Relaxed surfaces of Pt4GeSn3 (P63/mmc)

Miller indices refer to the conventional cell with roughly a = 8.2 Å, c = 5.5 Å. A slab's termination, or an adsorbate's site, needn't be the most stable one. Unless it was free, the lattice is the bulk crystal's, which may come from another functional.

A (10-10) slab (4 Ge, 16 Pt and 12 Sn atoms), relaxed in RPBE with the first 16 atoms held:
32
Lattice="5.5214 0 0 0 8.3054 0 0 0 27.4705" pbc="T T F"
Sn 1.38 2.07 10.733
Sn 1.38 6.236 10.733
Pt 0 0 11.935
Pt 2.761 0 11.935
Pt 0 4.153 11.935
Pt 2.761 4.153 11.935
Sn 4.141 2.07 13.138
Sn 4.141 6.236 13.138
Ge 1.38 0 14.333
Sn 1.38 4.153 14.34
Pt 0 2.076 15.532
Pt 2.761 2.076 15.532
Pt 0 6.229 15.532
Pt 2.761 6.229 15.532
Sn 4.141 0 16.723
Ge 4.141 4.153 16.73
Sn 1.38 0 7.163
Ge 1.38 4.153 7.655
Pt 2.773 2.049 8.408
Pt 5.509 2.049 8.408
Pt 2.773 6.257 8.408
Pt 5.509 6.257 8.408
Ge 4.141 0 9.454
Sn 4.141 4.153 9.508
Sn 1.38 2.039 17.953
Sn 1.38 6.267 17.953
Pt 2.778 4.153 18.901
Pt 5.504 4.153 18.901
Pt 2.763 0 19.11
Pt 5.519 0 19.11
Sn 4.141 2.117 20.279
Sn 4.141 6.189 20.279

A (10-10) slab (4 Ge, 16 Pt and 12 Sn atoms), relaxed in RPBE with the first 16 atoms held:
32
Lattice="5.5214 0 0 0 8.3054 0 0 0 27.4705" pbc="T T F"
Sn 1.38 0 5.913
Ge 1.38 4.153 6.405
Pt 2.773 2.049 7.158
Pt 5.509 2.049 7.158
Pt 2.773 6.257 7.158
Pt 5.509 6.257 7.158
Ge 4.141 0 8.204
Sn 4.141 4.153 8.258
Sn 1.38 2.07 9.483
Sn 1.38 6.236 9.483
Pt 0 0 10.685
Pt 2.761 0 10.685
Pt 0 4.153 10.685
Pt 2.761 4.153 10.685
Sn 4.141 2.07 11.888
Sn 4.141 6.236 11.888
Ge 1.38 0 13.057
Sn 1.38 4.153 13.092
Pt 0.008 2.048 14.268
Pt 2.752 2.048 14.268
Pt 0.008 6.257 14.268
Pt 2.752 6.257 14.268
Ge 4.141 4.153 15.313
Sn 4.141 0 15.514
Sn 1.38 2.015 16.696
Sn 1.38 6.29 16.696
Pt 2.789 4.153 17.521
Pt 5.493 4.153 17.521
Pt 0 0 17.897
Pt 2.761 0 17.897
Sn 4.141 2.159 18.981
Sn 4.141 6.147 18.981

A (10-10) slab (4 Ge, 16 Pt and 12 Sn atoms), relaxed in RPBE with the first 16 atoms held:
32
Lattice="5.5214 0 0 0 8.3054 0 0 0 27.4705" pbc="T T F"
Sn 4.141 2.117 5.941
Sn 4.141 6.189 5.941
Pt 2.763 0 7.11
Pt 5.519 0 7.11
Pt 2.778 4.153 7.319
Pt 5.504 4.153 7.319
Sn 1.38 2.039 8.268
Sn 1.38 6.267 8.268
Sn 4.141 0 9.498
Ge 4.141 4.153 9.49
Pt 0 2.076 10.689
Pt 2.761 2.076 10.689
Pt 0 6.229 10.689
Pt 2.761 6.229 10.689
Ge 1.38 0 11.888
Sn 1.38 4.153 11.88
Sn 4.141 2.085 13.066
Sn 4.141 6.22 13.066
Pt 2.775 0 14.255
Pt 5.507 0 14.255
Pt 2.764 4.153 14.305
Pt 5.518 4.153 14.305
Sn 1.38 2.043 15.425
Sn 1.38 6.262 15.425
Ge 4.141 0 16.743
Sn 4.141 4.153 16.721
Pt 2.767 2.035 17.766
Pt 5.515 2.035 17.766
Pt 2.767 6.271 17.766
Pt 5.515 6.271 17.766
Ge 1.38 4.153 18.506
Sn 1.38 0 19.049

A (10-10) slab with H added as an adsorbate (8 Ge, 1 H, 32 Pt and 24 Sn atoms), relaxed in RPBE with the first 32 atoms held:
65
Lattice="5.5214 8.3054 0 -5.5214 8.3054 0 0 0 27.4705" pbc="T T F"
Sn -1.38 2.117 5.941
Sn -1.38 6.189 5.941
Sn -1.38 10.422 5.941
Sn -1.38 14.494 5.941
Pt -2.759 8.305 7.11
Pt -0.002 8.305 7.11
Pt 2.763 8.305 7.11
Pt 5.519 8.305 7.11
Pt -2.744 4.153 7.319
Pt -0.017 4.153 7.319
Pt -2.744 12.458 7.319
Pt -0.017 12.458 7.319
Sn -4.141 6.267 8.268
Sn 1.38 6.267 8.268
Sn -4.141 10.344 8.268
Sn 1.38 10.344 8.268
Ge -1.38 4.153 9.49
Sn -1.38 8.305 9.498
Sn 4.141 8.305 9.498
Ge -1.38 12.458 9.49
Pt 0 2.076 10.689
Pt -2.761 6.229 10.689
Pt 0 6.229 10.689
Pt 2.761 6.229 10.689
Pt -2.761 10.382 10.689
Pt 0 10.382 10.689
Pt 2.761 10.382 10.689
Pt 0 14.535 10.689
Sn 1.38 4.153 11.88
Ge -4.141 8.305 11.888
Ge 1.38 8.305 11.888
Sn 1.38 12.458 11.88
Sn -1.38 2.088 13.061
Sn -1.38 6.244 13.075
Sn -1.38 10.387 13.075
Sn -1.38 14.507 13.069
Pt 2.768 8.3 14.225
Pt 5.514 8.3 14.225
Pt -2.758 4.158 14.294
Pt -0.002 4.158 14.294
Pt -2.752 8.323 14.297
Pt -0.009 8.323 14.297
Pt -2.764 12.444 14.319
Pt 0.003 12.444 14.319
Sn -4.147 6.263 15.444
Sn 1.386 6.263 15.444
Sn 1.311 2.044 15.476
Sn 1.45 10.35 15.476
Sn -1.38 4.143 16.698
Ge -1.38 8.309 16.739
Ge 4.141 8.287 16.721
Sn -1.38 12.47 16.715
Pt -2.748 6.249 17.784
Pt -0.013 6.249 17.784
Pt 2.774 6.276 17.794
Pt -2.758 10.357 17.761
Pt -0.002 10.357 17.761
Pt -0.013 14.581 17.794
Pt 0.011 2.09 17.979
Pt 2.749 10.396 17.979
Ge 1.414 4.187 18.547
Ge 1.347 12.492 18.547
Sn -4.087 8.288 19.038
Sn 1.327 8.288 19.038
H 4.141 10.34 19.075

A (10-10) slab with H added as an adsorbate (8 Ge, 1 H, 32 Pt and 24 Sn atoms), relaxed in RPBE with the first 32 atoms held:
65
Lattice="5.5214 8.3054 0 -5.5214 8.3054 0 0 0 27.4705" pbc="T T F"
Sn -4.141 8.305 5.913
Sn 1.38 8.305 5.913
Ge 1.38 4.153 6.405
Ge 1.38 12.458 6.405
Pt -0.012 2.049 7.158
Pt -2.749 6.257 7.158
Pt -0.012 6.257 7.158
Pt 2.773 6.257 7.158
Pt -2.749 10.354 7.158
Pt -0.012 10.354 7.158
Pt 2.773 10.354 7.158
Pt -0.012 14.562 7.158
Ge -1.38 8.305 8.204
Ge 4.141 8.305 8.204
Sn -1.38 4.153 8.258
Sn -1.38 12.458 8.258
Sn -4.141 6.236 9.483
Sn 1.38 6.236 9.483
Sn -4.141 10.375 9.483
Sn 1.38 10.375 9.483
Pt 0 0 10.685
Pt -2.761 4.153 10.685
Pt 0 4.153 10.685
Pt 2.761 4.153 10.685
Pt -2.761 8.305 10.685
Pt 0 8.305 10.685
Pt 2.761 8.305 10.685
Pt 0 12.458 10.685
Sn -1.38 6.236 11.888
Sn 4.141 6.236 11.888
Sn -1.38 10.375 11.888
Sn 4.141 10.375 11.888
Ge -4.143 8.301 13.021
Ge 1.378 8.303 13.043
Sn 1.381 4.154 13.102
Sn 1.375 12.458 13.101
Pt 0.064 6.341 14.235
Pt -2.846 10.251 14.215
Pt 2.681 10.266 14.229
Pt 0.068 14.655 14.224
Pt -0.071 2.14 14.309
Pt -2.707 6.178 14.3
Pt 2.817 6.183 14.31
Pt -0.074 10.44 14.317
Ge -1.384 4.159 15.344
Ge -1.38 12.466 15.348
Sn -1.418 8.302 15.537
Sn 4.167 8.311 15.536
Sn -4.153 6.32 16.681
Sn 1.371 6.273 16.682
Sn -4.14 10.291 16.682
Sn 1.375 10.34 16.682
Pt -0.026 4.127 17.542
Pt -2.746 4.179 17.541
Pt -2.745 12.43 17.544
Pt -0.026 12.491 17.55
Pt -0.01 8.307 17.888
Pt 2.754 8.305 17.883
Pt -2.755 8.3 18.084
Pt 5.499 8.311 18.087
Sn -1.318 6.121 19.006
Sn 4.069 6.127 19.003
Sn -1.326 10.485 19
Sn 4.063 10.49 19.002
H -4.149 8.305 19.171

A (10-10) slab with H added as an adsorbate (8 Ge, 1 H, 32 Pt and 24 Sn atoms), relaxed in RPBE with the first 32 atoms held:
65
Lattice="5.5214 8.3054 0 -5.5214 8.3054 0 0 0 27.4705" pbc="T T F"
Sn -1.38 2.117 5.941
Sn -1.38 6.189 5.941
Sn -1.38 10.422 5.941
Sn -1.38 14.494 5.941
Pt -2.759 8.305 7.11
Pt -0.002 8.305 7.11
Pt 2.763 8.305 7.11
Pt 5.519 8.305 7.11
Pt -2.744 4.153 7.319
Pt -0.017 4.153 7.319
Pt -2.744 12.458 7.319
Pt -0.017 12.458 7.319
Sn -4.141 6.267 8.268
Sn 1.38 6.267 8.268
Sn -4.141 10.344 8.268
Sn 1.38 10.344 8.268
Ge -1.38 4.153 9.49
Sn -1.38 8.305 9.498
Sn 4.141 8.305 9.498
Ge -1.38 12.458 9.49
Pt 0 2.076 10.689
Pt -2.761 6.229 10.689
Pt 0 6.229 10.689
Pt 2.761 6.229 10.689
Pt -2.761 10.382 10.689
Pt 0 10.382 10.689
Pt 2.761 10.382 10.689
Pt 0 14.535 10.689
Sn 1.38 4.153 11.88
Ge -4.141 8.305 11.888
Ge 1.38 8.305 11.888
Sn 1.38 12.458 11.88
Sn -1.372 2.092 13.066
Sn -1.372 6.214 13.066
Sn -1.389 10.398 13.066
Sn -1.389 14.519 13.066
Pt -2.747 8.296 14.249
Pt 2.774 8.315 14.25
Pt 5.507 8.296 14.25
Pt -2.76 4.153 14.315
Pt -0.002 4.153 14.321
Pt 2.761 4.153 14.322
Pt -0.014 8.315 14.25
Pt -0.001 12.458 14.316
Sn -4.141 6.258 15.429
Sn 1.38 6.273 15.415
Sn -4.141 10.337 15.415
Sn 1.381 10.353 15.429
Sn -1.33 4.153 16.739
Sn -1.433 12.459 16.739
Ge -1.382 8.306 16.765
Ge 4.139 8.306 16.765
Pt -0.006 2 17.753
Pt -2.756 6.233 17.772
Pt -0.006 6.307 17.752
Pt 2.764 6.307 17.753
Pt -2.757 10.306 17.754
Pt -0.008 10.378 17.77
Pt 2.766 10.378 17.772
Pt -0.008 14.539 17.771
Ge 1.378 12.458 18.499
Ge 1.377 4.15 18.554
Sn -4.143 8.289 19.015
Sn 1.378 8.322 19.015
H 1.375 4.153 20.131

A (10-10) slab (8 Ge, 32 Pt and 24 Sn atoms), relaxed in RPBE with the first 32 atoms held:
64
Lattice="5.5214 8.3054 0 -5.5214 8.3054 0 0 0 27.4705" pbc="T T F"
Sn -4.141 8.305 5.913
Sn 1.38 8.305 5.913
Ge 1.38 4.153 6.405
Ge 1.38 12.458 6.405
Pt -0.012 2.049 7.158
Pt -2.749 6.257 7.158
Pt -0.012 6.257 7.158
Pt 2.773 6.257 7.158
Pt -2.749 10.354 7.158
Pt -0.012 10.354 7.158
Pt 2.773 10.354 7.158
Pt -0.012 14.562 7.158
Ge -1.38 8.305 8.204
Ge 4.141 8.305 8.204
Sn -1.38 4.153 8.258
Sn -1.38 12.458 8.258
Sn -4.141 6.236 9.483
Sn 1.38 6.236 9.483
Sn -4.141 10.375 9.483
Sn 1.38 10.375 9.483
Pt 0 0 10.685
Pt -2.761 4.153 10.685
Pt 0 4.153 10.685
Pt 2.761 4.153 10.685
Pt -2.761 8.305 10.685
Pt 0 8.305 10.685
Pt 2.761 8.305 10.685
Pt 0 12.458 10.685
Sn -1.38 6.236 11.888
Sn 4.141 6.236 11.888
Sn -1.38 10.375 11.888
Sn 4.141 10.375 11.888
Ge -4.141 8.303 13.034
Ge 1.38 8.304 13.037
Sn 1.38 4.152 13.097
Sn 1.38 12.46 13.097
Pt 0.067 6.335 14.234
Pt -2.835 10.268 14.228
Pt 2.687 10.275 14.23
Pt 0.067 14.645 14.233
Pt -0.061 2.129 14.31
Pt -2.707 6.183 14.307
Pt 2.815 6.181 14.308
Pt -0.061 10.436 14.31
Ge -1.374 4.16 15.333
Ge -1.373 12.466 15.332
Sn -1.382 8.308 15.521
Sn 4.139 8.309 15.52
Sn -4.147 6.292 16.688
Sn 1.373 6.298 16.689
Sn -4.137 10.329 16.687
Sn 1.383 10.324 16.688
Pt -2.732 4.154 17.529
Pt -0.025 4.162 17.543
Pt -2.732 12.466 17.525
Pt -0.025 12.462 17.54
Pt 0.005 0.009 17.914
Pt -2.771 8.307 17.913
Pt 0 8.314 17.914
Pt 2.755 8.307 17.912
Sn -1.381 2.157 18.975
Sn -1.386 6.159 18.976
Sn -1.391 10.463 18.973
Sn -1.377 14.465 18.974

A (10-10) slab with CO added as an adsorbate (1 C, 8 Ge, 1 O, 32 Pt and 24 Sn atoms), relaxed in RPBE with the first 32 atoms held:
66
Lattice="5.5214 8.3054 0 -5.5214 8.3054 0 0 0 27.4705" pbc="T T F"
Sn -4.141 8.305 5.913
Sn 1.38 8.305 5.913
Ge 1.38 4.153 6.405
Ge 1.38 12.458 6.405
Pt -0.012 2.049 7.158
Pt -2.749 6.257 7.158
Pt -0.012 6.257 7.158
Pt 2.773 6.257 7.158
Pt -2.749 10.354 7.158
Pt -0.012 10.354 7.158
Pt 2.773 10.354 7.158
Pt -0.012 14.562 7.158
Ge -1.38 8.305 8.204
Ge 4.141 8.305 8.204
Sn -1.38 4.153 8.258
Sn -1.38 12.458 8.258
Sn -4.141 6.236 9.483
Sn 1.38 6.236 9.483
Sn -4.141 10.375 9.483
Sn 1.38 10.375 9.483
Pt 0 0 10.685
Pt -2.761 4.153 10.685
Pt 0 4.153 10.685
Pt 2.761 4.153 10.685
Pt -2.761 8.305 10.685
Pt 0 8.305 10.685
Pt 2.761 8.305 10.685
Pt 0 12.458 10.685
Sn -1.38 6.236 11.888
Sn 4.141 6.236 11.888
Sn -1.38 10.375 11.888
Sn 4.141 10.375 11.888
Ge -4.141 8.305 13.039
Sn 1.377 4.147 13.1
Ge 1.38 8.305 13.076
Sn 1.383 12.462 13.1
Pt 0.044 1.98 14.234
Pt -2.806 6.325 14.233
Pt -0.036 6.209 14.298
Pt 2.722 6.295 14.257
Pt 0.037 10.315 14.258
Pt -2.735 10.383 14.275
Pt 2.795 10.399 14.297
Pt -0.027 14.53 14.276
Ge -1.382 4.152 15.326
Ge -1.381 12.457 15.316
Sn -1.413 8.308 15.553
Sn 4.174 8.301 15.554
Sn 1.38 6.274 16.694
Sn -4.137 6.356 16.687
Sn -4.145 10.251 16.687
Sn 1.38 10.334 16.695
Pt -0.02 4.096 17.516
Pt -2.742 4.206 17.517
Pt -2.742 12.404 17.507
Pt -0.02 12.509 17.507
Pt -0.021 8.305 17.91
Pt 2.78 8.303 17.91
Pt -2.762 8.307 18.268
Pt 0.001 16.605 18.267
Sn -1.251 6.074 19.039
Sn 4.006 6.068 19.041
Sn -1.247 10.54 19.041
Sn 4.012 10.533 19.039
C -4.142 8.303 19.782
O -4.142 8.302 20.963

A (10-10) slab with CO added as an adsorbate (1 C, 8 Ge, 1 O, 32 Pt and 24 Sn atoms), relaxed in RPBE with the first 32 atoms held:
66
Lattice="5.5214 8.3054 0 -5.5214 8.3054 0 0 0 27.4705" pbc="T T F"
Sn -1.38 2.117 5.941
Sn -1.38 6.189 5.941
Sn -1.38 10.422 5.941
Sn -1.38 14.494 5.941
Pt -2.759 8.305 7.11
Pt -0.002 8.305 7.11
Pt 2.763 8.305 7.11
Pt 5.519 8.305 7.11
Pt -2.744 4.153 7.319
Pt -0.017 4.153 7.319
Pt -2.744 12.458 7.319
Pt -0.017 12.458 7.319
Sn -4.141 6.267 8.268
Sn 1.38 6.267 8.268
Sn -4.141 10.344 8.268
Sn 1.38 10.344 8.268
Ge -1.38 4.153 9.49
Sn -1.38 8.305 9.498
Sn 4.141 8.305 9.498
Ge -1.38 12.458 9.49
Pt 0 2.076 10.689
Pt -2.761 6.229 10.689
Pt 0 6.229 10.689
Pt 2.761 6.229 10.689
Pt -2.761 10.382 10.689
Pt 0 10.382 10.689
Pt 2.761 10.382 10.689
Pt 0 14.535 10.689
Sn 1.38 4.153 11.88
Ge -4.141 8.305 11.888
Ge 1.38 8.305 11.888
Sn 1.38 12.458 11.88
Sn -1.38 2.079 13.057
Sn -1.377 6.244 13.077
Sn -1.379 10.391 13.081
Sn -1.379 14.508 13.069
Pt 2.753 8.296 14.205
Pt 5.504 8.297 14.236
Pt -2.756 4.149 14.283
Pt -0.002 4.148 14.285
Pt -2.765 8.323 14.275
Pt -0.02 8.327 14.315
Pt -2.765 12.449 14.32
Pt 0.007 12.445 14.32
Sn -4.136 6.26 15.445
Sn 1.376 6.261 15.445
Sn 1.313 2.043 15.493
Sn 1.457 10.348 15.502
Sn -1.378 4.092 16.686
Ge -1.375 8.305 16.748
Ge 4.149 8.269 16.685
Sn -1.378 12.495 16.715
Pt -2.737 6.195 17.777
Pt -0.014 6.19 17.786
Pt 2.776 6.323 17.79
Pt -2.765 10.384 17.785
Pt 0.01 10.389 17.796
Pt -0.007 14.623 17.798
Pt -0.001 2.062 18.117
Pt 2.765 10.372 18.125
Ge 1.466 4.207 18.567
Ge 1.306 12.515 18.576
Sn -3.965 8.251 19.078
Sn 1.213 8.251 19.081
C 4.145 10.357 19.646
O -1.371 2.086 20.824

A (10-10) slab with CO added as an adsorbate (1 C, 8 Ge, 1 O, 32 Pt and 24 Sn atoms), relaxed in RPBE with the first 32 atoms held:
66
Lattice="5.5214 8.3054 0 -5.5214 8.3054 0 0 0 27.4705" pbc="T T F"
Sn -4.141 8.305 5.913
Sn 1.38 8.305 5.913
Ge 1.38 4.153 6.405
Ge 1.38 12.458 6.405
Pt -0.012 2.049 7.158
Pt -2.749 6.257 7.158
Pt -0.012 6.257 7.158
Pt 2.773 6.257 7.158
Pt -2.749 10.354 7.158
Pt -0.012 10.354 7.158
Pt 2.773 10.354 7.158
Pt -0.012 14.562 7.158
Ge -1.38 8.305 8.204
Ge 4.141 8.305 8.204
Sn -1.38 4.153 8.258
Sn -1.38 12.458 8.258
Sn -4.141 6.236 9.483
Sn 1.38 6.236 9.483
Sn -4.141 10.375 9.483
Sn 1.38 10.375 9.483
Pt 0 0 10.685
Pt -2.761 4.153 10.685
Pt 0 4.153 10.685
Pt 2.761 4.153 10.685
Pt -2.761 8.305 10.685
Pt 0 8.305 10.685
Pt 2.761 8.305 10.685
Pt 0 12.458 10.685
Sn -1.38 6.236 11.888
Sn 4.141 6.236 11.888
Sn -1.38 10.375 11.888
Sn 4.141 10.375 11.888
Sn 1.398 4.157 13.099
Ge -4.139 8.304 13.059
Ge 1.395 8.306 13.073
Sn 1.397 12.453 13.099
Pt 0.027 2.024 14.241
Pt 0.008 6.242 14.269
Pt -2.769 6.264 14.275
Pt 2.767 6.288 14.287
Pt 2.785 10.337 14.297
Pt -2.751 10.36 14.287
Pt 0.026 10.351 14.258
Pt 0.009 14.567 14.251
Ge -1.37 4.145 15.282
Ge -1.37 12.462 15.28
Sn -1.365 8.303 15.509
Sn 4.241 8.304 15.643
Sn 1.384 6.265 16.69
Sn -4.223 6.376 16.699
Sn -4.222 10.23 16.699
Sn 1.386 10.341 16.69
Pt -2.763 4.241 17.442
Pt -2.763 12.366 17.438
Pt -0.051 4.106 17.491
Pt -0.051 12.499 17.487
Pt -2.713 8.301 17.901
Pt 0.029 8.304 17.907
Pt 2.761 8.302 17.92
Pt -5.49 8.305 18.35
Sn 3.898 6.025 19.042
Sn -1.321 6.127 18.959
Sn -1.323 10.479 18.956
Sn 3.894 10.58 19.045
C -4.869 8.308 20.156
O -4.515 8.311 21.261
